Relaxed structures: amorphous SiO2/HfO2 with an oxide layer of 75% Nb and 25% Sm

Each slab has the added oxide between SiO2 below and HfO2 above. Learned potentials melted, quenched and relaxed it. DFT then relaxed only its middle, for up to 12 steps.

A slab (Hf24Nb6O114Si24Sm2), relaxed in r2SCAN:
170
Lattice="10.5 0 0 0 10.5 0 0 0 30" pbc="T T F"
O 3.696 0.195 5.422
O 1.957 2.213 5.46
O 0.95 10.071 5.509
O 6.264 9.827 5.622
O 7.103 7.134 5.795
O 8.821 9.131 5.805
Si 2.177 0.62 5.882
O 6.562 4.452 5.89
O 9.173 5.46 5.886
O 1.336 4.87 5.976
O 0.394 7.495 6.137
O 3.919 3.954 6.235
Si 5.102 0.3 6.279
Si 2.313 3.588 6.326
Si 7.601 5.665 6.333
Si 7.304 8.705 6.25
Si 10.387 9.056 6.293
O 5.554 1.892 6.398
Si 0.138 5.901 6.487
Si 5.445 3.518 6.693
O 2.238 0.575 7.491
O 10.259 9.547 7.836
O 4.855 10.169 7.763
O 2.057 3.175 7.874
O 6.982 8.707 7.864
O 7.612 5.646 7.955
O 0.058 5.784 8.101
O 5.776 3.847 8.283
Si 1.889 1.726 8.558
O 2.387 6.323 8.566
Si 5.565 8.991 8.629
O 4.657 7.613 8.668
O 0.335 1.472 8.954
Si 6.919 4.729 9.086
Si 10.296 10.442 9.164
Si 1.02 5.868 9.33
O 8.67 0.003 9.466
Si 3.396 7.138 9.487
O 7.968 3.77 9.848
O 2.794 1.611 9.915
O 6.196 9.523 10.039
O 2.726 8.46 10.121
O 1.18 4.528 10.18
O 6.251 5.704 10.222
O 0.534 7.045 10.347
O 0.48 9.698 10.423
Si 7.586 0.232 10.671
O 3.685 6.032 10.679
Si 1.281 8.381 10.849
O 6.266 1.218 11.105
O 8.578 1.584 11.317
Si 8.428 3.171 11.31
Si 5.167 6.11 11.324
Si 2.658 1.682 11.52
Si 0.855 4.169 11.732
O 9.792 3.875 11.819
O 7.887 9.635 11.924
O 1.673 2.808 12.04
O 5.034 7.546 12.069
O 2.117 0.289 12.161
O 4.061 1.88 12.331
O 7.376 3.808 12.396
Si 5.46 1.015 12.455
O 1.597 8.22 12.453
O 5.162 5.106 12.634
O 1.367 5.283 12.754
O 7.298 6.572 12.826
Nb 6.645 8.534 12.767
O 5.239 9.954 12.81
Si 6.768 5.072 13.154
Sm 3.005 6.253 13.611
Nb 1.986 9.72 13.678
O 5.944 1.655 13.912
O 7.018 8.804 14.507
O 3.098 8.478 14.591
O 0.337 9.755 14.582
O 3.709 3.988 14.713
O 6.739 4.754 14.74
O 2.911 0.578 14.832
Hf 4.393 2.05 15.028
O 10.414 7.286 15.469
O 1.944 5.716 15.922
Si 0.092 8.846 15.938
O 7.884 2.105 16.045
O 9.222 4.525 16.034
Sm 7.148 10.342 16.131
Nb 7.406 3.807 16.234
O 4.973 0.611 16.334
Hf 3.589 9.662 16.367
Nb 3.299 4.57 16.474
O 4.768 5.907 16.619
O 5.328 3.189 16.665
Nb 10.371 5.864 16.725
O 5.143 8.473 16.701
O 9.241 9.295 16.704
O 1.511 8.931 16.769
O 2.218 3.057 16.852
O 9.044 6.688 17.649
Si 5.123 7.142 17.615
O 7.454 4.238 18.147
O 0.939 6.499 18.343
O 3.26 9.782 18.325
O 7.196 9.751 18.301
O 6.527 6.946 18.427
O 10.45 4.19 18.471
O 3.547 4.375 18.517
O 3.779 7.14 18.625
O 10.436 1.71 18.698
Hf 8.655 8.468 18.688
O 3.598 1.847 18.766
O 7.171 1.896 18.788
Hf 5.299 2.932 18.801
Hf 1.801 2.948 18.893
Hf 1.919 8.331 18.895
O 0.05 9.095 18.947
Nb 8.884 2.949 19.126
Hf 3.635 0.317 20.146
Hf 6.92 0.271 20.128
O 5.474 4.449 20.077
Hf 0.179 5.616 20.067
Hf 7.008 5.804 20.074
Hf 0.081 0.233 20.21
Hf 3.665 5.713 20.152
O 1.809 4.438 20.311
O 8.798 4.394 20.344
O 8.807 6.985 20.342
O 5.273 9.736 20.283
O 1.905 9.682 20.45
O 8.696 9.761 20.373
O 1.745 1.704 20.561
O 5.343 1.769 20.579
O 8.899 1.79 20.643
O 1.883 6.982 20.574
O 5.343 6.826 20.712
O 0.078 0.583 22.255
O 3.575 0.584 22.254
O 7.079 0.584 22.254
O 0.079 5.833 22.253
O 3.582 5.835 22.254
O 7.084 5.834 22.251
O 0.082 8.361 22.448
O 3.582 8.363 22.448
O 7.081 8.362 22.446
O 0.082 3.112 22.452
O 3.583 3.111 22.454
O 7.085 3.112 22.451
Hf 1.831 2 22.74
Hf 5.335 2.001 22.738
Hf 8.832 1.999 22.74
Hf 8.832 7.25 22.733
Hf 1.832 7.25 22.735
Hf 5.331 7.25 22.734
Hf 0.082 4.585 23.84
Hf 3.583 4.585 23.84
Hf 7.085 4.589 23.838
Hf 0.08 9.836 23.838
Hf 3.581 9.837 23.839
Hf 7.08 9.834 23.837
O 1.829 0.631 24.212
O 5.329 0.632 24.21
O 8.83 0.632 24.215
O 1.833 5.881 24.209
O 5.335 5.882 24.208
O 8.832 5.885 24.211
O 1.832 3.439 24.268
O 5.336 3.442 24.265
O 8.833 3.443 24.265
O 1.831 8.691 24.261
O 5.332 8.69 24.262
O 8.829 8.691 24.258

A slab (Hf24Nb6O114Si24Sm2), relaxed in r2SCAN:
170
Lattice="10.5 0 0 0 10.5 0 0 0 30" pbc="T T F"
O 8.274 3.358 5.322
O 6.327 1.685 5.403
O 5.627 4.313 5.638
O 10.084 5.055 5.731
O 4.597 10.316 5.763
O 1.891 0.118 5.862
Si 6.782 3.162 5.894
O 0.167 2.249 6.037
Si 9.652 3.538 6.178
O 1.067 7.062 6.184
O 9.02 7.674 6.204
O 9.786 10.264 6.163
Si 5.993 0.391 6.331
O 7.184 9.766 6.266
O 3.271 8.268 6.403
O 3.303 5.57 6.479
Si 10.114 6.482 6.542
Si 3.222 9.884 6.484
Si 0.534 0.724 6.566
Si 8.67 9.215 6.694
Si 4.653 4.762 6.903
Si 2.508 6.942 6.896
O 6.888 3.154 7.522
O 4.352 3.371 7.74
O 9.363 3.619 7.761
O 5.704 0.952 7.855
O 5.41 5.811 7.869
O 3.261 10.345 8.036
O 9.987 6.098 8.134
O 0.81 0.624 8.195
Si 5.638 2.513 8.328
O 8.748 9.251 8.316
O 2.224 7.022 8.488
Si 9.175 4.836 8.8
O 6.569 7.898 8.813
Si 2.168 0.381 9.085
O 7.698 5.417 9.064
Si 6.348 6.304 9.069
Si 7.791 8.739 9.535
O 2.751 1.619 9.893
O 5.819 2.938 9.894
Si 2.065 7.852 9.891
O 1.804 9.47 9.851
O 9.943 4.453 10.133
O 5.595 5.708 10.392
O 7.317 9.989 10.482
O 8.386 7.662 10.617
O 0.802 7.194 10.684
Si 5.309 4.178 10.876
O 3.355 7.594 10.859
O 3.705 3.923 10.967
Si 2.797 2.607 11.184
O 1.293 3.053 11.445
Si 10.499 3.984 11.545
O 9.306 3.064 12.137
Si 6.978 10.119 12.076
Si 8.284 7.463 12.236
O 5.448 0.044 12.279
O 6.003 4.047 12.334
Si 0.608 6.854 12.258
O 3.416 1.746 12.391
Si 3.278 8.019 12.447
O 2.956 9.633 12.392
O 0.338 5.263 12.461
O 7.695 6.032 12.697
Si 3.949 0.296 12.849
O 7.88 0.759 12.833
O 9.783 7.615 12.817
O 7.326 8.677 12.787
O 1.925 7.312 13.065
O 4.551 7.746 13.332
Si 6.823 4.877 13.475
Nb 8.782 2.174 13.703
O 0.155 2.018 14.056
O 7.791 3.717 14.197
O 3.953 0.311 14.464
O 6.028 5.556 14.686
O 5.102 2.87 15.203
Sm 5.623 7.818 15.256
O 8.829 1.339 15.56
O 2.106 2.82 15.561
O 0.715 10.039 15.564
Nb 0.67 1.368 15.791
O 7.1 9.537 15.789
Nb 4.123 1.555 15.914
O 3.541 8.307 16.36
O 3.484 5.293 16.557
Nb 7.41 0.586 16.706
O 5.379 0.597 16.838
Sm 5.754 4.46 16.799
O 2.431 0.633 16.864
Nb 2.053 9.182 16.875
Nb 2.177 4.163 16.961
O 6.694 6.672 17.017
O 0.626 5.165 17.184
O 0.646 8.025 17.233
O 7.032 2.469 17.411
O 0.277 2.147 17.457
O 3.799 2.873 17.498
O 8.026 0.21 18.402
Hf 10.498 6.623 18.501
O 8.719 5.582 18.693
Hf 7.152 7.081 18.859
O 2.465 9.129 18.852
O 2.003 3.725 19.046
O 5.178 6.044 18.983
O 8.954 8.135 19.047
O 2.051 6.458 19.142
O 5.593 8.569 19.148
O 5.595 3.548 19.233
Hf 7.143 2.104 19.439
Hf 3.82 2.412 19.432
Hf 0.416 2.249 19.465
O 9.012 2.949 19.476
Hf 3.792 7.458 19.468
O 5.187 1.014 19.72
O 10.484 0.386 19.976
O 2.286 1.277 20.098
O 0.071 5.877 20.493
Hf 8.952 9.601 20.454
Hf 8.873 4.697 20.578
Hf 1.81 9.902 20.62
Hf 5.473 4.917 20.714
Hf 1.946 5.041 20.698
O 7.206 5.946 20.662
Hf 5.737 9.854 20.691
O 7.454 0.553 20.774
O 3.725 6.15 21.042
O 0.391 3.459 21.138
O 3.716 3.559 21.105
O 0.26 8.706 21.144
O 3.73 8.915 21.068
O 7.168 3.433 21.16
O 7.274 8.578 21.156
O 1.996 4.638 22.787
O 5.498 4.643 22.788
O 8.989 4.643 22.789
O 1.996 9.887 22.782
O 5.497 9.891 22.784
O 8.988 9.892 22.783
O 2 2.112 22.978
O 5.501 2.114 22.983
O 8.999 2.116 22.981
O 1.999 7.361 22.98
O 5.499 7.364 22.984
O 8.998 7.364 22.981
Hf 0.25 3.227 23.269
Hf 3.75 3.228 23.269
Hf 7.249 3.232 23.272
Hf 0.249 8.476 23.265
Hf 3.751 8.476 23.266
Hf 7.248 8.481 23.269
Hf 1.999 0.64 24.365
Hf 5.5 0.641 24.369
Hf 8.998 0.642 24.367
Hf 1.999 5.891 24.369
Hf 5.5 5.892 24.373
Hf 8.998 5.893 24.372
O 0.248 4.597 24.74
O 3.749 4.596 24.742
O 0.247 9.846 24.735
O 3.748 9.846 24.737
O 7.247 9.848 24.745
O 0.251 1.787 24.794
O 3.749 1.787 24.795
O 7.25 1.789 24.796
O 7.247 4.599 24.751
O 0.25 7.039 24.795
O 3.748 7.039 24.797
O 7.25 7.04 24.798

A slab (Hf24Nb6O114Si24Sm2), relaxed in r2SCAN:
170
Lattice="10.5 0 0 0 10.5 0 0 0 30" pbc="T T F"
O 10.432 10.447 5.245
O 2.629 0.649 5.346
O 0.204 5.222 5.343
O 7.85 9.579 5.369
O 0.784 2.546 5.524
O 2.8 4.302 5.463
O 8.093 5.905 5.534
O 5.471 4.987 5.575
O 6.049 7.687 5.728
O 9.876 7.841 5.697
O 5.212 10.276 5.742
Si 1.084 0.961 5.827
Si 1.238 4.073 5.925
Si 9.383 9.387 5.938
Si 6.55 6.152 6.041
Si 9.622 6.257 6.044
O 4.524 2.376 6.059
Si 6.425 9.243 6.126
Si 4.026 0.804 6.215
Si 4.257 4.004 6.158
O 1.032 0.646 7.415
O 1.184 4.244 7.536
O 9.28 9.691 7.544
O 6.723 6.075 7.636
O 3.598 0.367 7.748
O 4.113 4.438 7.716
O 9.85 6.064 7.662
O 6.734 9.429 7.728
Si 2.177 0.593 8.537
Si 8.024 10.09 8.492
O 7.815 1.216 8.582
Si 0.467 5.274 8.556
O 5.628 2.714 8.862
Si 6.352 6.405 9.105
Si 4.681 3.985 9.167
O 1.622 6.131 9.323
O 5.38 7.667 9.324
O 1.936 1.947 9.413
Si 6.967 2.172 9.591
O 2.345 9.941 9.721
O 10.14 4.646 9.806
O 5.59 5.157 9.796
O 7.765 6.722 9.804
O 7.853 3.464 9.952
O 8.182 9.558 9.981
O 3.581 3.668 10.307
Si 2.677 2.413 10.797
Si 8.986 4.176 10.833
O 6.535 1.392 10.938
Si 2.006 6.47 10.869
Si 4.907 7.762 10.87
O 3.536 6.951 10.976
Si 3.229 10.135 11.104
O 3.649 1.182 11.222
O 4.612 9.307 11.175
Si 7.727 6.808 11.416
O 0.971 7.574 11.418
Si 8.863 9.534 11.432
O 10.428 9.873 11.421
O 9.652 3.082 11.824
O 8.335 5.349 11.809
O 6.159 7.195 11.802
O 1.94 5.194 11.885
O 8.67 7.999 11.934
O 1.735 2.615 12.099
Si 0.883 8.912 12.326
O 8.225 0.101 12.442
O 2.341 9.645 12.392
Si 6.954 1.124 12.478
O 7.337 2.497 13.203
O 5.883 0.22 13.315
Nb 0.292 3.09 13.334
Si 2.47 5.415 13.424
O 2.452 6.971 13.659
O 0.294 8.852 13.839
O 3.905 4.804 13.955
O 9.435 4.221 14.226
O 1.445 4.419 14.27
O 7.876 8.286 14.389
O 0.091 1.713 14.55
Nb 6.27 9.277 14.532
O 4.914 8.143 14.618
Hf 7.574 3.552 14.872
Sm 2.66 8.415 15.246
O 6.263 5.009 15.427
Nb 9.569 8.191 15.386
O 6.182 2.253 15.522
O 4.029 10.491 15.619
O 0.64 7.166 15.697
Nb 4.46 4.821 15.775
Sm 0.058 4.986 16.198
O 3.435 6.363 16.219
O 6.626 10.127 16.153
O 3.834 3.042 16.254
O 9.345 9.778 16.343
Nb 4.962 1.269 16.474
O 8.7 3.153 16.476
O 8.803 6.848 16.509
Hf 0.01 1.217 16.573
O 1.491 10.492 16.908
O 1.038 2.743 17.223
O 6.149 1.008 18.034
O 4.265 4.791 17.975
O 1.658 5.065 17.996
O 4.035 8.442 18.009
Hf 7.78 10.05 18.001
O 8.993 1.25 18.088
O 3.631 1.32 18.136
O 1.584 8.121 18.082
O 6.811 8.195 18.107
O 9.5 4.883 18.176
Hf 2.808 3.245 18.284
O 7.094 4.894 18.32
Hf 3.041 6.607 18.331
Hf 2.725 9.938 18.467
Nb 8.39 3.183 18.565
Hf 8.227 6.67 18.564
O 9.198 8.764 18.819
Hf 5.49 8.349 19.625
O 6.897 2.86 19.728
Hf 0.397 4.801 19.72
Hf 5.617 4.769 19.706
O 4.494 6.559 19.743
Hf 0.383 8.214 19.695
Hf 5.326 1.354 19.871
O 4.361 3.123 19.874
O 9.569 3.209 19.936
O 4.331 10.08 19.909
O 1.804 3.297 20.026
O 9.711 6.538 19.967
O 6.968 10.155 20.041
O 1.769 6.544 20.075
O 1.555 9.898 20.074
O 7.016 6.662 20.241
O 5.776 4.928 21.75
O 5.738 8.404 21.659
O 0.583 4.866 21.783
O 0.521 8.268 21.806
O 0.636 1.246 21.925
O 5.86 1.376 21.924
O 3.126 4.88 21.927
O 3.048 8.342 21.867
O 3.065 1.224 22.013
Hf 2.225 3.088 22.154
O 8.32 4.581 22.216
Hf 2.019 6.542 22.173
Hf 1.937 10.038 22.237
Hf 7.052 10.037 22.16
Hf 7.261 6.407 22.344
O 8.296 8.432 22.387
O 8.371 0.948 22.812
Hf 7.173 2.886 23.302
Hf 4.535 8.315 23.282
Hf 9.899 4.766 23.4
Hf 4.655 5.016 23.436
Hf 9.957 8.108 23.438
Hf 4.587 1.129 23.534
Hf 10.132 1.429 23.533
O 3.811 3.093 23.605
O 0.896 3.092 23.68
O 0.705 6.518 23.742
O 5.884 6.845 23.718
O 5.83 9.852 23.73
O 3.392 6.633 23.771
O 3.281 9.975 23.843
O 8.765 6.458 23.861
O 0.304 10.003 23.886
O 8.983 3.038 24.242
O 6.343 4.371 24.222
O 6.113 1.819 24.542

A slab (Hf24Nb6O114Si24Sm2), relaxed in r2SCAN:
170
Lattice="10.5 0 0 0 10.5 0 0 0 30" pbc="T T F"
O 8.019 7.15 5.36
O 6.321 9.27 5.465
O 5.318 6.712 5.612
O 8.17 0.663 5.815
O 4.869 4.063 5.753
Si 6.573 7.713 5.938
O 5.598 1.404 5.987
O 0.346 6.641 6.007
O 3.066 2.214 6.165
Si 6.651 0.181 6.252
O 2.818 5.676 6.258
O 0.367 1.914 6.403
Si 4.449 5.534 6.352
Si 9.285 6.987 6.398
Si 4.62 2.615 6.485
O 8.524 3.012 6.584
Si 9.27 1.555 6.68
O 1.88 10.378 6.73
Si 1.857 1.486 6.962
Si 1.638 6.504 7.009
O 9.398 8.479 7.051
O 8.886 5.684 7.281
O 2.342 7.92 7.329
O 6.735 7.722 7.558
Si 8.494 4.187 7.697
O 4.791 5.529 7.948
O 6.513 10.289 7.85
O 9.37 0.597 8.004
Si 1.972 9.331 7.964
O 4.869 2.918 8.086
Si 9.541 9.507 8.307
O 7.057 4.287 8.397
O 1.124 5.967 8.475
O 2.27 1.735 8.55
O 9.59 3.572 8.725
Si 5.484 4.293 8.742
Si 6.81 8.898 8.668
O 0.569 9.319 8.8
O 3.149 9.835 8.956
O 8.328 9.042 9.288
O 2.519 3.903 9.939
Si 1.531 5.238 9.921
O 5.787 8.605 9.862
Si 2.722 2.304 9.962
O 4.169 1.518 10.213
O 5.455 4.517 10.33
Si 3.29 0.113 10.405
Si 9.484 3.698 10.364
O 0.202 4.737 10.699
O 2.333 6.323 10.821
O 1.964 1.161 10.922
O 8.118 4.371 10.906
O 9.553 2.224 10.996
Si 6.7 5.004 11.286
O 6.875 6.611 11.252
Si 5.956 7.957 11.344
O 3.417 9.692 11.666
O 4.524 7.429 11.843
Si 3.146 6.713 12.161
O 6.643 9.054 12.268
Si 9.361 1.449 12.437
O 10.304 0.167 12.543
O 7.802 0.965 12.657
O 6.191 4.484 12.741
O 3.555 5.502 13.147
O 2.08 7.564 13.116
Sm 1.766 10.094 13.068
Si 7.078 10.176 13.363
O 9.817 2.576 13.529
O 3.886 3.014 13.887
Nb 4.935 4.604 14.117
O 0.675 5.345 14.088
O 5.832 0.017 14.302
Si 1.124 6.849 14.297
O 10.403 7.926 14.262
O 8.23 9.459 14.272
O 8.373 4.942 14.535
O 2.518 0.855 14.825
O 5.822 6.305 14.844
Hf 10.017 3.892 14.934
Si 9.209 8.579 15.157
Nb 2.863 2.558 15.418
O 6.205 3.821 15.519
O 1.948 7.024 15.698
Nb 7.351 5.811 15.778
O 8.323 7.44 15.919
O 1.265 3.308 16.009
O 3.816 4.536 15.992
O 9.937 9.518 16.247
Sm 5.002 0.052 16.302
O 9.505 2.308 16.346
O 4.168 2.119 16.709
O 9.64 4.963 16.948
O 3.029 9.387 16.896
O 7.166 0.677 16.974
Hf 9.1 0.531 17.185
Nb 5.201 3.969 17.201
Nb 2.585 7.723 17.331
O 6.59 5.327 17.473
O 4.228 7.087 17.821
Hf 10.408 3.219 17.977
O 0.978 1.396 18.258
O 1.311 4.618 18.451
O 5.819 2.715 18.553
O 1.153 7.345 18.607
Hf 9.925 6.035 18.733
O 5.204 10.467 18.667
O 8.821 1.958 18.841
O 4.433 4.747 18.863
O 8.408 10.007 18.886
Hf 6.881 1.038 19.069
O 8.48 7.223 19.084
O 9.158 4.33 19.48
O 1.26 9.687 19.641
Hf 4.822 6.598 19.77
Nb 1.38 0.924 20.046
O 6.129 8.063 20.211
O 3.453 8.165 20.16
O 0.526 2.888 20.274
Hf 1.922 4.351 20.292
Hf 8.175 8.726 20.332
Hf 5.244 3.608 20.44
Hf 4.771 9.647 20.406
O 3.326 2.95 20.482
O 6.953 2.496 20.727
Hf 8.963 2.775 20.717
O 0.399 5.896 20.688
Hf 1.322 7.879 20.679
O 6.185 5.388 20.767
O 3.187 0.379 20.894
O 3.249 5.787 20.942
O 6.708 10.484 20.869
O 10.127 0.801 20.963
O 10.011 8.323 20.988
O 1.484 4.25 22.528
O 4.979 4.252 22.53
O 8.489 4.254 22.53
O 1.479 9.502 22.523
O 4.989 9.503 22.524
O 8.483 9.504 22.523
O 1.488 1.53 22.711
O 4.982 1.531 22.716
O 8.485 1.53 22.716
O 1.485 6.776 22.721
O 4.984 6.778 22.718
O 8.482 6.779 22.719
Hf 3.234 0.412 23.002
Hf 6.733 0.413 23.004
Hf 10.236 0.411 23.003
Hf 3.234 5.659 23.013
Hf 6.733 5.662 23.01
Hf 10.233 5.66 23.013
Hf 1.486 2.994 24.109
Hf 4.983 2.995 24.111
Hf 8.487 2.995 24.109
Hf 1.484 8.246 24.108
Hf 4.985 8.247 24.107
Hf 8.484 8.25 24.108
O 3.234 1.842 24.536
O 6.733 1.848 24.532
O 10.237 1.845 24.53
O 3.229 4.286 24.487
O 6.734 4.289 24.481
O 10.238 4.288 24.487
O 3.236 7.096 24.539
O 6.732 7.099 24.536
O 10.232 7.098 24.536
O 3.231 9.536 24.47
O 6.736 9.542 24.479
O 10.233 9.54 24.478

A slab (Hf24Nb6O114Si24Sm2), relaxed in r2SCAN:
170
Lattice="10.5 0 0 0 10.5 0 0 0 30" pbc="T T F"
O 5.676 0.878 5.308
O 5.989 3.707 5.441
O 4.788 8.552 5.524
O 7.83 5.786 5.716
O 5.156 6.067 6.071
Si 5.198 10.013 6.127
Si 5.959 2.256 6.191
Si 6.423 5.077 6.217
O -0.001 6.681 6.163
O 2.629 6.923 6.203
Si 4.192 7.309 6.43
O 2.158 2.069 6.585
O 1.403 4.589 6.58
Si 8.938 6.659 6.571
O 8.448 8.192 6.564
O 8.978 0.225 6.799
O 7.445 2.252 6.814
O 3.774 10.405 6.797
Si 1.363 6.176 6.903
O 10.113 2.678 7.106
O 6.44 9.789 7.149
O 4.737 2.256 7.291
Si 1.163 3.161 7.266
Si 3.377 1.341 7.38
Si 8.837 1.728 7.411
Si 8.029 9.513 7.356
O 6.666 4.734 7.811
O 4.245 7.67 8.028
O 8.926 6.031 8.081
O 1.363 6.406 8.531
O 6.693 7.176 8.652
O 1.645 3.34 8.822
Si 7.486 5.762 8.765
O 2.813 1.052 8.878
O 8.643 1.626 9.019
O 8.263 9.516 8.967
Si 5.213 7.354 9.268
Si 1.963 2.092 9.807
Si 8.049 0.364 9.851
O 6.471 0.544 10.147
Si 1.034 6.186 10.104
O 5.15 8.745 10.078
O 10.396 5.018 10.165
O 7.774 5.097 10.204
O 0.576 1.469 10.329
O 4.985 6.179 10.388
O 0.429 7.541 10.831
Si 5.49 10.04 10.932
Si 9.105 4.635 11.026
O 2.231 5.725 11.045
O 2.789 2.51 11.146
O 8.87 0.413 11.23
O 4.135 0.288 11.332
O 9.089 3.052 11.304
Si 9.891 1.661 11.428
Si 5.167 6.122 12.011
Si 3.505 1.477 12.191
Si 0.14 8.139 12.311
O 6.22 9.57 12.307
O 0.691 9.646 12.392
O 9.266 5.368 12.468
O 6.7 5.982 12.479
O 9.04 7.981 12.6
O 4.613 7.496 12.711
O 4.33 4.908 12.752
O 0.022 1.599 12.907
O 4.617 2.312 13.006
Sm 1.928 5.343 13.165
O 2.485 0.866 13.259
Si 0.955 0.367 13.428
Si 5.609 8.591 13.418
Nb 8.201 6.566 13.588
O 0.899 7.337 13.557
Si 4.487 3.663 13.866
O 6.796 7.832 14.256
O 0.428 4.231 14.575
O 3.062 3.811 14.651
O 4.933 9.314 14.684
O 5.72 3.808 14.846
O 0.647 0.009 14.94
O 8.184 5.106 14.964
O 9.302 7.375 15.104
O 2.253 6.27 15.481
O 9.107 2.261 15.61
Nb 0.509 7.28 15.729
Nb 9.543 4.017 15.751
Nb 5.703 8.363 16.221
O 5.616 6.473 16.251
Hf 2.157 4.531 16.441
Hf 5.965 4.615 16.612
Sm 10.333 0.82 16.745
O 0.146 5.659 16.714
O 0.59 8.655 16.968
O 7.257 8.997 16.994
O 0.686 3.144 17.056
O 4.227 8.895 17.137
O 4.079 3.93 17.19
O 7.718 3.874 17.277
O 2.183 4.926 18.628
O 9.479 10.212 18.691
O 9.302 2.334 18.796
O 5.881 4.884 18.811
O 5.849 7.627 18.838
O 2.494 2.47 18.941
O 5.839 2.479 18.887
O 2.356 7.62 18.866
O 9.309 7.665 18.893
O 2.259 10.166 18.862
O 5.83 10.136 18.981
O 9.338 4.771 19.073
Hf 0.626 8.731 19.09
Hf 4.059 8.801 19.145
Hf 7.56 8.797 19.052
Hf 0.579 3.535 19.169
Nb 4.151 3.463 19.183
Nb 7.714 3.55 19.206
Hf 2.315 6.188 20.309
Hf 5.851 6.249 20.346
Hf 2.364 0.919 20.384
Hf 5.876 0.942 20.394
Hf 9.377 0.873 20.355
Hf 9.337 6.284 20.399
O 0.6 2.034 20.542
O 4.151 2.066 20.628
O 7.632 2.091 20.558
O 0.606 7.297 20.617
O 4.093 7.256 20.621
O 7.563 7.312 20.631
O 4.042 4.698 20.678
O 7.524 4.737 20.785
O 0.703 4.766 20.826
O 0.549 10.007 20.817
O 4.049 10.048 20.838
O 7.693 10.041 20.771
O 2.349 0.645 22.486
O 5.849 0.649 22.486
O 9.342 0.65 22.487
O 2.35 5.895 22.485
O 5.848 5.898 22.485
O 9.341 5.899 22.486
O 2.354 3.369 22.677
O 5.854 3.372 22.683
O 9.353 3.374 22.683
O 2.355 8.62 22.678
O 5.855 8.622 22.683
O 9.352 8.624 22.683
Hf 0.604 4.486 22.969
Hf 4.104 4.487 22.969
Hf 7.602 4.489 22.972
Hf 0.604 9.736 22.97
Hf 4.105 9.736 22.971
Hf 7.603 9.739 22.974
Hf 2.354 1.9 24.069
Hf 5.854 1.901 24.072
Hf 9.353 1.903 24.072
Hf 2.354 7.149 24.068
Hf 5.854 7.149 24.071
Hf 9.353 7.152 24.071
O 0.6 0.607 24.439
O 4.104 0.607 24.442
O 7.599 0.61 24.447
O 0.6 5.857 24.437
O 4.103 5.856 24.441
O 7.599 5.859 24.444
O 0.606 3.048 24.496
O 4.102 3.048 24.497
O 7.605 3.051 24.498
O 0.606 8.297 24.495
O 4.103 8.298 24.497
O 7.605 8.301 24.498
